Relaxed structures from a DFT study of the reaction HF* → F* + H* on Ru(0001) precovered with 9.8 F per nm²

They can include metastable forms and reference structures, such as a clean host or a free molecule. Learned potentials proposed many of the starting structures, and made any amorphous part.

A slab (F10Ru64), relaxed in rev-vdW-DF2 with the first 32 atoms held:
74
Lattice="10.8425 0 0 -5.4212 9.3898 0 0 0 22.5" pbc="T T F"
Ru 0 1.565 6
Ru 2.711 1.565 6
Ru 5.421 1.565 6
Ru 8.132 1.565 6
Ru -1.355 3.912 6
Ru 1.355 3.912 6
Ru 4.066 3.912 6
Ru 6.777 3.912 6
Ru -2.711 6.26 6
Ru 0 6.26 6
Ru 2.711 6.26 6
Ru 5.421 6.26 6
Ru -4.066 8.607 6
Ru -1.355 8.607 6
Ru 1.355 8.607 6
Ru 4.066 8.607 6
Ru 1.355 0.783 8.138
Ru 4.066 0.783 8.138
Ru 6.777 0.783 8.138
Ru 9.487 0.783 8.138
Ru 0 3.13 8.138
Ru 2.711 3.13 8.138
Ru 5.421 3.13 8.138
Ru 8.132 3.13 8.138
Ru -1.355 5.477 8.138
Ru 1.355 5.477 8.138
Ru 4.066 5.477 8.138
Ru 6.777 5.477 8.138
Ru -2.711 7.825 8.138
Ru 0 7.825 8.138
Ru 2.711 7.825 8.138
Ru 5.421 7.825 8.138
Ru 0 1.565 10.28
Ru 2.715 1.566 10.269
Ru 5.423 1.565 10.265
Ru 8.137 1.566 10.278
Ru -1.354 3.907 10.279
Ru 1.363 3.913 10.3
Ru 4.067 3.901 10.276
Ru 6.777 3.912 10.297
Ru -2.709 6.259 10.265
Ru 0.004 6.257 10.263
Ru 2.705 6.263 10.28
Ru 5.432 6.265 10.275
Ru -4.065 8.604 10.269
Ru -1.35 8.604 10.297
Ru 1.36 8.605 10.263
Ru 4.07 8.6 10.303
Ru 1.37 0.776 12.326
Ru 4.063 0.802 12.306
Ru 6.759 0.774 12.324
Ru 9.483 0.803 12.331
Ru -0.012 3.127 12.33
Ru 5.405 3.126 12.325
Ru 8.165 3.109 12.35
Ru -1.356 5.497 12.323
Ru 1.356 5.499 12.332
Ru 4.071 5.473 12.301
Ru 6.771 5.495 12.326
Ru -2.728 7.819 12.306
Ru 0.041 7.802 12.304
Ru 2.688 7.812 12.332
Ru 2.758 3.113 12.354
Ru 5.466 7.789 12.357
F 9.479 2.351 13.941
F 1.4 3.904 13.898
F 6.808 3.903 13.902
F 4.105 8.578 13.888
F 4.038 2.239 13.957
F -3.986 7.121 13.959
F 1.253 7.108 13.958
F 1.357 0.788 14.233
F 6.764 0.778 14.231
F -1.359 5.494 14.231
